Relaxed structures: C2/m NbTe2(20-1) on Fm-3m AgBr(110)

4 cells of NbTe2(20-1) on 6 of AgBr(110), with [010] along [1-1-2]; the film is strained by +2.1% and −4.4% in the plane and +1.7% along its normal. The learned potential PET-MAD placed the film on the substrate, for up to three pairs of terminations. DFT then relaxed up to 6 Å on each side of the interface, with the rest of the substrate held and the rest of the film rigid, and the same atoms of each slab alone.

The interface (66 Ag, 66 Br, 24 Nb and 48 Te atoms), relaxed in r2SCAN+rVV10:
204
Lattice="4.0586 5.7397 0 -16.2344 11.4794 0 0 0 48" pbc="T T F"
Br -4.049 2.888 7.07
Br 0.01 2.888 7.07
Br -12.166 8.628 7.07
Br -8.108 8.628 7.07
Br -4.049 8.628 7.07
Br -12.166 14.368 7.07
Ag -0.005 0.017 7.468
Ag -8.122 5.756 7.468
Ag -4.063 5.756 7.468
Ag -0.005 5.756 7.468
Ag -12.181 11.496 7.468
Ag -8.122 11.496 7.468
Ag -2.018 2.885 9.012
Ag 2.041 2.885 9.012
Ag -10.135 8.625 9.012
Ag -6.077 8.625 9.012
Ag -2.018 8.625 9.012
Ag -10.135 14.364 9.012
Br -6.092 5.756 9.316
Br -2.033 5.756 9.316
Br 2.025 5.756 9.316
Br -14.209 11.496 9.316
Br -10.151 11.496 9.316
Br -6.092 11.496 9.316
Br -4.054 2.881 11.221
Br 0.005 2.881 11.221
Br -12.171 8.621 11.221
Br -8.113 8.621 11.221
Br -4.054 8.621 11.221
Br -12.171 14.361 11.221
Ag -0.004 0.01 11.338
Ag -8.121 5.75 11.338
Ag -4.063 5.75 11.338
Ag -0.004 5.75 11.338
Ag -12.18 11.49 11.338
Ag -8.121 11.49 11.338
Ag -2.029 2.87 13.302
Ag 2.029 2.87 13.302
Br -6.088 5.74 13.302
Br -2.029 5.74 13.302
Br 2.029 5.74 13.302
Ag -10.146 8.61 13.302
Ag -6.088 8.61 13.302
Ag -2.029 8.61 13.302
Br -14.205 11.479 13.302
Br -10.147 11.479 13.302
Br -6.088 11.48 13.302
Ag -10.147 14.349 13.302
Ag 0 0 15.331
Br -4.059 2.87 15.331
Br 0 2.87 15.331
Ag -8.117 5.74 15.331
Ag -4.059 5.74 15.331
Ag 0 5.74 15.331
Br -12.176 8.61 15.331
Br -8.117 8.61 15.331
Br -4.059 8.61 15.331
Ag -12.176 11.48 15.331
Ag -8.117 11.48 15.331
Br -12.176 14.349 15.331
Ag -2.029 2.87 17.36
Ag 2.029 2.87 17.36
Br -6.088 5.74 17.36
Br -2.029 5.74 17.36
Br 2.029 5.74 17.36
Ag -10.146 8.61 17.36
Ag -6.088 8.61 17.36
Ag -2.029 8.61 17.36
Br -14.205 11.479 17.36
Br -10.147 11.479 17.36
Br -6.088 11.48 17.36
Ag -10.147 14.349 17.36
Ag 0 0 19.389
Br -4.059 2.87 19.389
Br 0 2.87 19.389
Ag -8.117 5.74 19.389
Ag -4.059 5.74 19.389
Ag 0 5.74 19.389
Br -12.176 8.61 19.389
Br -8.117 8.61 19.389
Br -4.059 8.61 19.389
Ag -12.176 11.48 19.389
Ag -8.117 11.48 19.389
Br -12.176 14.349 19.389
Ag -2.029 2.87 21.419
Ag 2.029 2.87 21.419
Br -6.088 5.74 21.419
Br -2.029 5.74 21.419
Br 2.029 5.74 21.419
Ag -10.146 8.61 21.419
Ag -6.088 8.61 21.419
Ag -2.029 8.61 21.419
Br -14.205 11.479 21.419
Br -10.147 11.479 21.419
Br -6.088 11.48 21.419
Ag -10.147 14.349 21.419
Ag 0.002 0.013 23.446
Br 0.023 2.921 23.446
Br 0.005 8.547 23.43
Br -12.168 8.641 23.42
Br -8.151 8.558 23.402
Br -4.084 8.569 23.377
Ag -4.108 11.413 23.438
Ag -8.127 11.467 23.415
Br -12.151 14.354 23.401
Ag -4.059 5.694 23.451
Ag 0.006 5.736 23.541
Ag -12.134 11.517 23.465
Ag -6.224 8.54 25.39
Ag -2.039 8.496 25.414
Ag -10.166 8.57 25.437
Ag -10.04 14.341 25.439
Ag 2.038 2.941 25.451
Br -6.199 5.622 25.498
Br -6.2 11.425 25.531
Br -14.129 11.539 25.533
Ag -1.983 2.864 25.559
Br -2.148 5.645 25.556
Br 2.172 5.824 25.562
Br -10.047 11.446 25.556
Br -4.2 8.481 27.184
Br -12.071 14.406 27.243
Br -0.062 8.406 27.379
Br -8.22 8.513 27.4
Ag -12.087 11.37 27.413
Ag -4.168 11.39 27.425
Br -8.042 14.274 27.433
Br 0.102 3.142 27.451
Ag -4.211 5.669 27.469
Ag -16.111 11.475 27.517
Ag -8.073 11.361 27.728
Ag 0.004 5.777 27.833
Te -11.97 12.043 30.128
Te -9.978 14.987 30.149
Te 0.654 0.94 30.193
Te 2.662 3.906 30.247
Te -4.779 4.956 30.189
Te -2.712 7.764 30.198
Te -6.33 8.174 30.22
Te -4.313 11.042 30.2
Te -10.169 8.692 30.631
Te -8.136 11.541 30.561
Te -1.053 4.43 30.712
Te 0.992 7.237 30.694
Nb -10.278 13.043 32.032
Nb -1.094 8.78 32.135
Nb -12.31 10.15 32.09
Nb -13.664 13.259 32.118
Nb -0.745 2.024 32.239
Nb -3.137 5.924 32.17
Nb -6.5 6.128 32.167
Nb -4.43 8.992 32.169
Nb -7.853 9.19 32.187
Nb -5.816 12.082 32.176
Nb -11.636 16.146 32.199
Nb 1.262 4.905 32.307
Te -2.83 3.537 33.636
Te -9.98 10.692 33.577
Te -7.955 13.534 33.573
Te -0.835 6.435 33.696
Te -11.745 14.059 34.046
Te -4.654 6.976 34.123
Te -8.218 7.311 34.131
Te -2.604 9.835 34.107
Te -6.178 10.183 34.112
Te -13.771 11.212 34.072
Te 0.94 2.962 34.183
Te 2.97 5.862 34.202
Te -1.092 4.422 36.894
Te -4.658 4.794 36.928
Te 0.937 7.292 36.894
Te -2.628 7.664 36.928
Te -10.224 8.727 36.894
Te -8.195 11.597 36.894
Te -11.76 11.969 36.928
Te -9.731 14.839 36.928
Te 0.652 1.046 37.423
Te 2.681 3.916 37.423
Te -6.451 8.221 37.423
Te -4.422 11.091 37.423
Nb -1.496 2.555 38.833
Nb 0.534 5.425 38.833
Nb -8.598 9.73 38.833
Nb -6.569 12.6 38.833
Nb -2.803 5.634 38.875
Nb -6.122 5.835 38.915
Nb -0.774 8.504 38.875
Nb -4.093 8.704 38.915
Nb -11.935 9.939 38.875
Nb -9.906 12.809 38.875
Nb -13.225 13.009 38.915
Nb -11.195 15.879 38.915
Te 0.858 3.043 40.365
Te 2.887 5.912 40.365
Te -8.274 7.347 40.365
Te -6.245 10.217 40.365
Te -2.947 3.585 40.828
Te -0.918 6.455 40.828
Te -10.05 10.759 40.828
Te -8.02 13.629 40.828
Te -4.5 6.841 40.865
Te -2.47 9.711 40.865
Te -13.632 11.146 40.865
Te -11.602 14.016 40.865

The strained slab of C2/m NbTe2(20-1) alone (24 Nb and 48 Te atoms), relaxed in r2SCAN+rVV10:
72
Lattice="4.0586 5.7397 0 -16.2344 11.4794 0 0 0 24" pbc="T T F"
Te -4.79 4.887 6.638
Te -2.76 7.757 6.638
Te -11.892 12.062 6.638
Te -9.863 14.932 6.638
Te -6.356 8.148 6.696
Te -4.327 11.018 6.696
Te -15.488 12.453 6.696
Te -13.459 15.322 6.696
Te -0.995 4.357 7.141
Te 1.034 7.227 7.141
Te -10.127 8.662 7.141
Te -8.097 11.531 7.141
Nb -3.115 5.856 8.592
Nb -6.473 6.078 8.646
Nb -1.086 8.726 8.592
Nb -4.444 8.948 8.646
Nb -12.247 10.161 8.592
Nb -10.218 13.03 8.592
Nb -13.576 13.252 8.646
Nb -11.546 16.122 8.646
Nb -0.708 2.002 8.72
Nb 1.321 4.872 8.72
Nb -7.811 9.177 8.72
Nb -5.781 12.046 8.72
Te -2.826 3.499 10.111
Te -0.797 6.369 10.111
Te -9.929 10.674 10.111
Te -7.899 13.543 10.111
Te 0.979 2.962 10.645
Te 3.008 5.831 10.645
Te -4.596 6.903 10.576
Te -8.153 7.266 10.645
Te -2.567 9.773 10.576
Te -6.124 10.136 10.645
Te -13.728 11.208 10.576
Te -11.699 14.078 10.576
Te -0.964 4.335 13.397
Te -4.53 4.707 13.432
Te 1.065 7.205 13.397
Te -2.501 7.577 13.432
Te -10.096 8.64 13.397
Te -8.067 11.51 13.397
Te -11.632 11.882 13.432
Te -9.603 14.752 13.432
Te -6.323 8.134 13.927
Te -4.294 11.004 13.927
Te -15.455 12.439 13.927
Te -13.426 15.309 13.927
Nb -1.367 2.468 15.337
Nb 0.662 5.338 15.337
Nb -8.47 9.643 15.337
Nb -6.441 12.513 15.337
Nb -2.675 5.547 15.378
Nb -5.994 5.747 15.418
Nb -0.646 8.417 15.378
Nb -3.965 8.617 15.418
Nb -11.807 9.852 15.378
Nb -9.778 12.722 15.378
Nb -13.097 12.922 15.418
Nb -11.068 15.792 15.418
Te 0.986 2.956 16.868
Te 3.015 5.825 16.868
Te -8.146 7.26 16.868
Te -6.117 10.13 16.868
Te -2.819 3.498 17.331
Te -0.79 6.368 17.331
Te -9.922 10.672 17.331
Te -7.892 13.542 17.331
Te -4.372 6.754 17.369
Te -2.342 9.624 17.369
Te -13.504 11.059 17.369
Te -11.474 13.929 17.369
